Relaxed structures: F-43m AlSb(110) on Fm-3m PbS(100)

2 cells of AlSb(110) on 3 of PbS(100), with [1-10] along [011]; the film is strained by +2.3% and −3.6% in the plane and −0.1% along its normal. The learned potential PET-MAD placed the film on the substrate, for up to three pairs of terminations. DFT then relaxed up to 6 Å on each side of the interface, with the rest of the substrate held and the rest of the film rigid, and the same atoms of each slab alone.

The strained slab of F-43m AlSb(110) alone (22 Al and 22 Sb atoms), relaxed in r2SCAN+rVV10:
44
Lattice="4.2033 0 0 0 12.6099 0 0 0 35.84" pbc="T T F"
Sb 0.025 3.025 6.789
Sb 0.025 9.328 6.786
Al 2.127 4.334 7.619
Al 2.127 10.636 7.616
Al 0.032 1.707 9.117
Al 0.032 8.014 9.117
Sb 2.132 0.086 9.254
Sb 2.132 6.392 9.256
Sb 0.029 3.196 11.367
Al 2.132 4.813 11.411
Sb 0.029 9.502 11.367
Al 2.132 11.119 11.411
Sb 2.126 0.068 13.564
Al 0.028 1.678 13.564
Sb 2.126 6.373 13.564
Al 0.028 7.983 13.564
Sb 0.025 3.221 15.742
Al 2.129 4.83 15.742
Sb 0.025 9.526 15.742
Al 2.129 11.135 15.742
Sb 2.126 0.068 17.92
Al 0.028 1.678 17.92
Sb 2.126 6.373 17.92
Al 0.028 7.983 17.92
Sb 0.025 3.221 20.098
Al 2.129 4.83 20.098
Sb 0.025 9.526 20.098
Al 2.129 11.135 20.098
Sb 2.126 0.068 22.276
Al 0.028 1.678 22.276
Sb 2.126 6.373 22.276
Al 0.028 7.983 22.276
Al 2.132 4.811 24.429
Al 2.132 11.116 24.429
Sb 0.03 3.194 24.474
Sb 0.03 9.498 24.474
Sb 2.132 0.085 26.584
Sb 2.132 6.39 26.584
Al 0.033 1.709 26.725
Al 0.033 8.014 26.725
Al 2.127 4.334 28.222
Al 2.127 10.639 28.222
Sb 0.025 3.029 29.054
Sb 0.025 9.334 29.054
